Relaxed structures from a DFT study of the reaction SiH3* → SiH2* + H* (further dissociation; following SiH4 → SiH3* + H*; the grafted Si is bonded to three Ru of the surface) on bare Ru(0001)

They can include metastable forms and reference structures, such as a clean host or a free molecule. Learned potentials proposed many of the starting structures, and made any amorphous part.

A slab (H4Ru64Si), relaxed in r2SCAN+rVV10 with the first 32 atoms held:
69
Lattice="10.788 0 0 -5.394 9.3427 0 0 0 22.5" pbc="T T F"
Ru 0 1.557 6
Ru 2.697 1.557 6
Ru 5.394 1.557 6
Ru 8.091 1.557 6
Ru -1.348 3.893 6
Ru 1.349 3.893 6
Ru 4.046 3.893 6
Ru 6.743 3.893 6
Ru -2.697 6.229 6
Ru 0 6.229 6
Ru 2.697 6.229 6
Ru 5.394 6.229 6
Ru -4.045 8.564 6
Ru -1.348 8.564 6
Ru 1.349 8.564 6
Ru 4.046 8.564 6
Ru 1.349 0.779 8.126
Ru 4.045 0.779 8.126
Ru 6.743 0.779 8.126
Ru 9.44 0.779 8.126
Ru 0 3.114 8.126
Ru 2.697 3.114 8.126
Ru 5.394 3.114 8.126
Ru 8.091 3.114 8.126
Ru -1.348 5.45 8.126
Ru 1.349 5.45 8.126
Ru 4.046 5.45 8.126
Ru 6.743 5.45 8.126
Ru -2.697 7.786 8.126
Ru 0 7.786 8.126
Ru 2.697 7.786 8.126
Ru 5.394 7.786 8.126
Ru 8.091 1.552 10.245
Ru -1.347 3.892 10.243
Ru 1.354 3.896 10.238
Ru 4.042 3.885 10.249
Ru 6.738 3.896 10.244
Ru -0.003 6.232 10.242
Ru 2.684 6.22 10.226
Ru 5.391 6.234 10.245
Ru 4.051 8.566 10.248
Ru -0.005 1.558 10.263
Ru 2.694 1.553 10.256
Ru 5.398 1.56 10.265
Ru -2.703 6.227 10.257
Ru -4.043 8.568 10.261
Ru -1.352 8.569 10.256
Ru 1.343 8.566 10.252
Ru 1.341 0.784 12.3
Ru 4.052 0.785 12.299
Ru 6.725 0.792 12.3
Ru 9.452 0.8 12.301
Ru 0.001 3.115 12.298
Ru 2.686 3.092 12.3
Ru 5.403 3.096 12.297
Ru 8.092 3.119 12.294
Ru -1.379 5.436 12.317
Ru 6.768 5.461 12.293
Ru -2.709 7.788 12.299
Ru -0.03 7.82 12.32
Ru 5.434 7.811 12.297
Ru 1.295 5.41 12.398
Ru 4.124 5.409 12.384
Ru 2.707 7.871 12.383
H -0.003 6.133 13.41
H 4.421 5.402 14.027
H 2.775 8.071 14.042
Si 2.722 6.205 14.073
H 2.684 6.199 15.555

A slab (H4Ru64Si), relaxed in r2SCAN+rVV10 with the first 32 atoms held:
69
Lattice="10.788 0 0 -5.394 9.3427 0 0 0 22.5" pbc="T T F"
Ru 0 1.557 6
Ru 2.697 1.557 6
Ru 5.394 1.557 6
Ru 8.091 1.557 6
Ru -1.348 3.893 6
Ru 1.349 3.893 6
Ru 4.046 3.893 6
Ru 6.743 3.893 6
Ru -2.697 6.229 6
Ru 0 6.229 6
Ru 2.697 6.229 6
Ru 5.394 6.229 6
Ru -4.045 8.564 6
Ru -1.348 8.564 6
Ru 1.349 8.564 6
Ru 4.046 8.564 6
Ru 1.349 0.779 8.126
Ru 4.045 0.779 8.126
Ru 6.743 0.779 8.126
Ru 9.44 0.779 8.126
Ru 0 3.114 8.126
Ru 2.697 3.114 8.126
Ru 5.394 3.114 8.126
Ru 8.091 3.114 8.126
Ru -1.348 5.45 8.126
Ru 1.349 5.45 8.126
Ru 4.046 5.45 8.126
Ru 6.743 5.45 8.126
Ru -2.697 7.786 8.126
Ru 0 7.786 8.126
Ru 2.697 7.786 8.126
Ru 5.394 7.786 8.126
Ru -0.003 1.545 10.233
Ru 5.387 1.555 10.248
Ru -1.361 3.888 10.24
Ru 1.352 3.895 10.24
Ru -2.711 6.236 10.232
Ru 0.002 6.233 10.239
Ru 2.709 6.238 10.219
Ru 2.689 1.56 10.256
Ru 8.089 1.563 10.254
Ru 4.035 3.892 10.253
Ru 6.745 3.892 10.254
Ru 5.394 6.224 10.259
Ru -4.042 8.568 10.266
Ru -1.351 8.559 10.256
Ru 1.342 8.559 10.253
Ru 4.039 8.57 10.258
Ru 1.355 0.763 12.299
Ru 4.038 0.778 12.301
Ru 6.737 0.771 12.295
Ru 9.419 0.753 12.295
Ru 2.721 3.093 12.307
Ru 5.381 3.12 12.296
Ru 8.038 3.087 12.3
Ru 4.067 5.437 12.319
Ru 6.706 5.45 12.295
Ru -2.71 7.805 12.299
Ru -0.009 7.821 12.307
Ru 2.695 7.815 12.319
Ru 5.399 7.791 12.299
Ru -0.016 3.065 12.374
Ru -1.404 5.469 12.374
Ru 1.359 5.46 12.368
H 2.658 6.211 13.388
H -0.181 2.904 14.053
Si 0.03 4.692 14.114
H -1.62 5.404 14.053
H 0.065 4.71 15.597

A slab (H4Ru64Si), relaxed in r2SCAN+rVV10 with the first 32 atoms held:
69
Lattice="10.788 0 0 -5.394 9.3427 0 0 0 22.5" pbc="T T F"
Ru 0 1.557 6
Ru 2.697 1.557 6
Ru 5.394 1.557 6
Ru 8.091 1.557 6
Ru -1.348 3.893 6
Ru 1.348 3.893 6
Ru 4.045 3.893 6
Ru 6.743 3.893 6
Ru -2.697 6.228 6
Ru 0 6.228 6
Ru 2.697 6.228 6
Ru 5.394 6.228 6
Ru -4.045 8.564 6
Ru -1.348 8.564 6
Ru 1.348 8.564 6
Ru 4.045 8.564 6
Ru 1.348 0.779 8.126
Ru 4.045 0.779 8.126
Ru 6.743 0.779 8.126
Ru 9.44 0.779 8.126
Ru 0 3.114 8.126
Ru 2.697 3.114 8.126
Ru 5.394 3.114 8.126
Ru 8.091 3.114 8.126
Ru -1.348 5.45 8.126
Ru 1.348 5.45 8.126
Ru 4.045 5.45 8.126
Ru 6.743 5.45 8.126
Ru -2.697 7.786 8.126
Ru 0 7.786 8.126
Ru 2.697 7.786 8.126
Ru 5.394 7.786 8.126
Ru 0.001 1.555 10.249
Ru 2.692 1.556 10.249
Ru 5.386 1.561 10.245
Ru 8.095 1.56 10.245
Ru 1.347 3.905 10.222
Ru -0.004 6.227 10.246
Ru 2.697 6.228 10.245
Ru -1.354 3.9 10.251
Ru 4.046 3.9 10.251
Ru 6.74 3.888 10.266
Ru -2.703 6.231 10.256
Ru 5.397 6.233 10.256
Ru -4.048 8.559 10.263
Ru -1.351 8.571 10.255
Ru 1.347 8.562 10.25
Ru 4.044 8.571 10.256
Ru 1.345 0.731 12.298
Ru 4.051 0.759 12.298
Ru 6.738 0.79 12.296
Ru 9.428 0.759 12.298
Ru 5.412 3.116 12.299
Ru 8.066 3.116 12.299
Ru 6.739 5.444 12.3
Ru -1.383 5.462 12.301
Ru 4.074 5.463 12.3
Ru -2.691 7.787 12.298
Ru -0.019 7.799 12.314
Ru 2.708 7.799 12.314
Ru 5.383 7.786 12.299
Ru -0.072 3.071 12.387
Ru 2.761 3.072 12.387
Ru 1.346 5.519 12.389
H 1.346 6.978 13.436
H -0.2 2.851 14.038
H 2.886 2.85 14.039
Si 1.345 3.907 14.076
H 1.343 3.94 15.559

A slab (H4Ru64Si), relaxed in r2SCAN+rVV10 with the first 32 atoms held:
69
Lattice="10.788 0 0 -5.394 9.3427 0 0 0 22.5" pbc="T T F"
Ru 0 1.557 6
Ru 2.697 1.557 6
Ru 5.394 1.557 6
Ru 8.091 1.557 6
Ru -1.348 3.893 6
Ru 1.349 3.893 6
Ru 4.046 3.893 6
Ru 6.743 3.893 6
Ru -2.697 6.229 6
Ru 0 6.229 6
Ru 2.697 6.229 6
Ru 5.394 6.229 6
Ru -4.045 8.564 6
Ru -1.348 8.564 6
Ru 1.349 8.564 6
Ru 4.046 8.564 6
Ru 1.349 0.779 8.126
Ru 4.045 0.779 8.126
Ru 6.743 0.779 8.126
Ru 9.44 0.779 8.126
Ru 0 3.114 8.126
Ru 2.697 3.114 8.126
Ru 5.394 3.114 8.126
Ru 8.091 3.114 8.126
Ru -1.348 5.45 8.126
Ru 1.349 5.45 8.126
Ru 4.046 5.45 8.126
Ru 6.743 5.45 8.126
Ru -2.697 7.786 8.126
Ru 0 7.786 8.126
Ru 2.697 7.786 8.126
Ru 5.394 7.786 8.126
Ru 5.391 1.553 10.244
Ru 1.343 3.893 10.246
Ru 6.744 3.898 10.244
Ru -2.7 6.234 10.25
Ru 0.007 6.224 10.222
Ru 2.694 6.233 10.245
Ru -1.355 8.564 10.249
Ru -0.003 1.553 10.256
Ru 2.698 1.554 10.256
Ru 8.083 1.562 10.266
Ru -1.348 3.889 10.25
Ru 4.039 3.896 10.25
Ru 5.396 6.229 10.256
Ru -4.052 8.568 10.263
Ru 1.352 8.566 10.25
Ru 4.047 8.569 10.256
Ru 1.35 0.79 12.299
Ru 4.027 0.799 12.297
Ru 6.748 0.799 12.299
Ru 9.427 0.785 12.3
Ru -0.011 3.083 12.301
Ru 2.693 3.097 12.314
Ru 5.398 3.112 12.296
Ru 8.075 3.099 12.298
Ru 4.058 5.462 12.314
Ru 6.715 5.455 12.298
Ru -2.742 7.812 12.299
Ru 2.719 7.811 12.301
Ru 5.386 7.778 12.299
Ru -1.426 5.414 12.387
Ru 1.402 5.419 12.389
Ru -0.008 7.87 12.387
H 2.668 4.687 13.435
H -1.679 5.414 14.039
H -0.135 8.088 14.039
Si 0.006 6.225 14.075
H 0.035 6.207 15.558

A slab (H4Ru64Si), relaxed in r2SCAN+rVV10 with the first 32 atoms held:
69
Lattice="10.788 0 0 -5.394 9.3427 0 0 0 22.5" pbc="T T F"
Ru 0 1.557 6
Ru 2.697 1.557 6
Ru 5.394 1.557 6
Ru 8.091 1.557 6
Ru -1.348 3.893 6
Ru 1.349 3.893 6
Ru 4.046 3.893 6
Ru 6.743 3.893 6
Ru -2.697 6.229 6
Ru 0 6.229 6
Ru 2.697 6.229 6
Ru 5.394 6.229 6
Ru -4.045 8.564 6
Ru -1.348 8.564 6
Ru 1.349 8.564 6
Ru 4.046 8.564 6
Ru 1.349 0.779 8.126
Ru 4.045 0.779 8.126
Ru 6.743 0.779 8.126
Ru 9.44 0.779 8.126
Ru 0 3.114 8.126
Ru 2.697 3.114 8.126
Ru 5.394 3.114 8.126
Ru 8.091 3.114 8.126
Ru -1.348 5.45 8.126
Ru 1.349 5.45 8.126
Ru 4.046 5.45 8.126
Ru 6.743 5.45 8.126
Ru -2.697 7.786 8.126
Ru 0 7.786 8.126
Ru 2.697 7.786 8.126
Ru 5.394 7.786 8.126
Ru 2.693 1.557 10.245
Ru 5.392 1.552 10.248
Ru 8.089 1.558 10.245
Ru -1.351 3.891 10.249
Ru 1.345 3.891 10.249
Ru 4.037 3.897 10.248
Ru 6.746 3.897 10.248
Ru -2.701 6.232 10.249
Ru -0.002 6.229 10.234
Ru 2.696 6.232 10.249
Ru 5.391 6.232 10.245
Ru -1.354 8.566 10.249
Ru 1.349 8.566 10.249
Ru -0.003 1.548 10.257
Ru -4.056 8.57 10.257
Ru 4.052 8.571 10.257
Ru 1.35 0.784 12.298
Ru 4.028 0.798 12.313
Ru 6.752 0.798 12.315
Ru 9.432 0.782 12.297
Ru -0.003 3.083 12.301
Ru 2.7 3.095 12.315
Ru 5.391 3.116 12.292
Ru 8.077 3.096 12.315
Ru 4.064 5.456 12.315
Ru 6.717 5.455 12.313
Ru -2.726 7.803 12.302
Ru 2.722 7.804 12.301
Ru 5.39 7.782 12.298
Ru -1.403 5.422 12.38
Ru 1.396 5.422 12.38
Ru -0.003 7.847 12.379
H -2.665 4.689 13.431
H 2.664 4.689 13.43
H 0 9.306 13.431
Si -0.004 6.23 14.078
H -0.001 6.229 15.571

A slab (H4Ru64Si), relaxed in r2SCAN+rVV10 with the first 32 atoms held:
69
Lattice="10.788 0 0 -5.394 9.3427 0 0 0 22.5" pbc="T T F"
Ru 0 1.557 6
Ru 2.697 1.557 6
Ru 5.394 1.557 6
Ru 8.091 1.557 6
Ru -1.348 3.893 6
Ru 1.349 3.893 6
Ru 4.046 3.893 6
Ru 6.743 3.893 6
Ru -2.697 6.229 6
Ru 0 6.229 6
Ru 2.697 6.229 6
Ru 5.394 6.229 6
Ru -4.045 8.564 6
Ru -1.348 8.564 6
Ru 1.349 8.564 6
Ru 4.046 8.564 6
Ru 1.349 0.779 8.126
Ru 4.045 0.779 8.126
Ru 6.743 0.779 8.126
Ru 9.44 0.779 8.126
Ru 0 3.114 8.126
Ru 2.697 3.114 8.126
Ru 5.394 3.114 8.126
Ru 8.091 3.114 8.126
Ru -1.348 5.45 8.126
Ru 1.349 5.45 8.126
Ru 4.046 5.45 8.126
Ru 6.743 5.45 8.126
Ru -2.697 7.786 8.126
Ru 0 7.786 8.126
Ru 2.697 7.786 8.126
Ru 5.394 7.786 8.126
Ru 2.694 1.556 10.244
Ru 5.394 1.552 10.248
Ru -1.344 3.894 10.242
Ru 1.346 3.887 10.247
Ru 4.04 3.896 10.247
Ru 6.745 3.894 10.242
Ru -2.703 6.232 10.247
Ru -0.003 6.224 10.239
Ru 2.695 6.233 10.245
Ru 5.392 6.231 10.246
Ru 1.352 8.567 10.247
Ru -0.003 1.548 10.257
Ru 8.091 1.561 10.252
Ru -4.053 8.57 10.257
Ru -1.353 8.567 10.25
Ru 4.052 8.57 10.255
Ru 1.354 0.783 12.297
Ru 4.025 0.792 12.313
Ru 6.755 0.799 12.316
Ru 9.429 0.78 12.298
Ru -0.017 3.092 12.301
Ru 2.703 3.095 12.313
Ru 5.402 3.122 12.29
Ru 8.086 3.112 12.296
Ru 6.705 5.435 12.318
Ru 4.071 5.458 12.311
Ru -2.727 7.811 12.322
Ru 2.723 7.803 12.3
Ru 5.379 7.792 12.298
Ru -1.394 5.415 12.39
Ru 1.399 5.419 12.375
Ru 0.006 7.855 12.376
H 2.667 4.694 13.425
H -2.712 6.101 13.41
H -0.005 9.307 13.435
Si 0.034 6.227 14.077
H 0.008 6.262 15.568

A slab (H4Ru64Si), relaxed in r2SCAN+rVV10 with the first 32 atoms held:
69
Lattice="10.788 0 0 -5.394 9.3427 0 0 0 22.5" pbc="T T F"
Ru 0 1.557 6
Ru 2.697 1.557 6
Ru 5.394 1.557 6
Ru 8.091 1.557 6
Ru -1.348 3.893 6
Ru 1.349 3.893 6
Ru 4.046 3.893 6
Ru 6.743 3.893 6
Ru -2.697 6.229 6
Ru 0 6.229 6
Ru 2.697 6.229 6
Ru 5.394 6.229 6
Ru -4.045 8.564 6
Ru -1.348 8.564 6
Ru 1.349 8.564 6
Ru 4.046 8.564 6
Ru 1.349 0.779 8.126
Ru 4.045 0.779 8.126
Ru 6.743 0.779 8.126
Ru 9.44 0.779 8.126
Ru 0 3.114 8.126
Ru 2.697 3.114 8.126
Ru 5.394 3.114 8.126
Ru 8.091 3.114 8.126
Ru -1.348 5.45 8.126
Ru 1.349 5.45 8.126
Ru 4.046 5.45 8.126
Ru 6.743 5.45 8.126
Ru -2.697 7.786 8.126
Ru 0 7.786 8.126
Ru 2.697 7.786 8.126
Ru 5.394 7.786 8.126
Ru 2.693 1.557 10.246
Ru 5.391 1.553 10.249
Ru 4.037 3.896 10.25
Ru 6.745 3.897 10.243
Ru 0.007 6.234 10.226
Ru 2.695 6.232 10.245
Ru 1.349 8.565 10.245
Ru -0.002 1.551 10.26
Ru 8.088 1.564 10.256
Ru -1.35 3.886 10.251
Ru 1.343 3.895 10.251
Ru -2.705 6.235 10.251
Ru 5.396 6.229 10.255
Ru -4.054 8.568 10.26
Ru -1.352 8.562 10.25
Ru 4.051 8.57 10.252
Ru 1.35 0.783 12.297
Ru 4.026 0.796 12.315
Ru 6.75 0.792 12.314
Ru 9.428 0.78 12.298
Ru -0.009 3.078 12.301
Ru 2.699 3.095 12.316
Ru 5.396 3.12 12.294
Ru 8.073 3.094 12.296
Ru 4.057 5.458 12.314
Ru 6.712 5.451 12.296
Ru -2.734 7.802 12.302
Ru 2.719 7.804 12.299
Ru 5.386 7.781 12.299
Ru -1.424 5.409 12.377
Ru 1.394 5.42 12.387
Ru -0.006 7.846 12.386
H 2.662 4.686 13.433
H -0.006 9.306 13.434
H -1.629 5.287 14.033
Si -0.024 6.218 14.08
H -0.017 6.223 15.568

A slab (H4Ru64Si), relaxed in r2SCAN+rVV10 with the first 32 atoms held:
69
Lattice="10.788 0 0 -5.394 9.3427 0 0 0 22.5" pbc="T T F"
Ru 0 1.557 6
Ru 2.697 1.557 6
Ru 5.394 1.557 6
Ru 8.091 1.557 6
Ru -1.348 3.893 6
Ru 1.348 3.893 6
Ru 4.045 3.893 6
Ru 6.743 3.893 6
Ru -2.697 6.228 6
Ru 0 6.228 6
Ru 2.697 6.228 6
Ru 5.394 6.228 6
Ru -4.045 8.564 6
Ru -1.348 8.564 6
Ru 1.348 8.564 6
Ru 4.045 8.564 6
Ru 1.348 0.779 8.126
Ru 4.045 0.779 8.126
Ru 6.743 0.779 8.126
Ru 9.44 0.779 8.126
Ru 0 3.114 8.126
Ru 2.697 3.114 8.126
Ru 5.394 3.114 8.126
Ru 8.091 3.114 8.126
Ru -1.348 5.45 8.126
Ru 1.348 5.45 8.126
Ru 4.045 5.45 8.126
Ru 6.743 5.45 8.126
Ru -2.697 7.786 8.126
Ru 0 7.786 8.126
Ru 2.697 7.786 8.126
Ru 5.394 7.786 8.126
Ru 2.693 1.557 10.246
Ru 5.394 1.554 10.241
Ru -1.35 3.889 10.247
Ru 1.344 3.892 10.246
Ru 4.04 3.896 10.247
Ru 6.746 3.896 10.248
Ru 0.002 6.233 10.24
Ru 2.701 6.234 10.247
Ru 5.392 6.231 10.243
Ru -1.354 8.568 10.247
Ru 1.35 8.56 10.242
Ru -0.002 1.549 10.256
Ru 8.088 1.556 10.252
Ru -2.701 6.231 10.251
Ru -4.055 8.568 10.258
Ru 4.052 8.572 10.257
Ru 1.335 0.79 12.298
Ru 4.04 0.817 12.318
Ru 6.743 0.784 12.296
Ru 9.434 0.786 12.298
Ru -0.003 3.084 12.3
Ru 2.702 3.089 12.311
Ru 5.391 3.105 12.29
Ru 8.079 3.094 12.316
Ru 4.065 5.454 12.313
Ru 6.72 5.46 12.313
Ru -2.734 7.8 12.321
Ru 2.707 7.812 12.301
Ru 5.392 7.779 12.297
Ru -1.406 5.41 12.375
Ru 1.4 5.421 12.375
Ru 0.007 7.843 12.39
H -2.671 4.693 13.435
H 2.663 4.685 13.424
H -1.231 8.644 13.417
Si 0.017 6.2 14.076
H -0.026 6.207 15.567
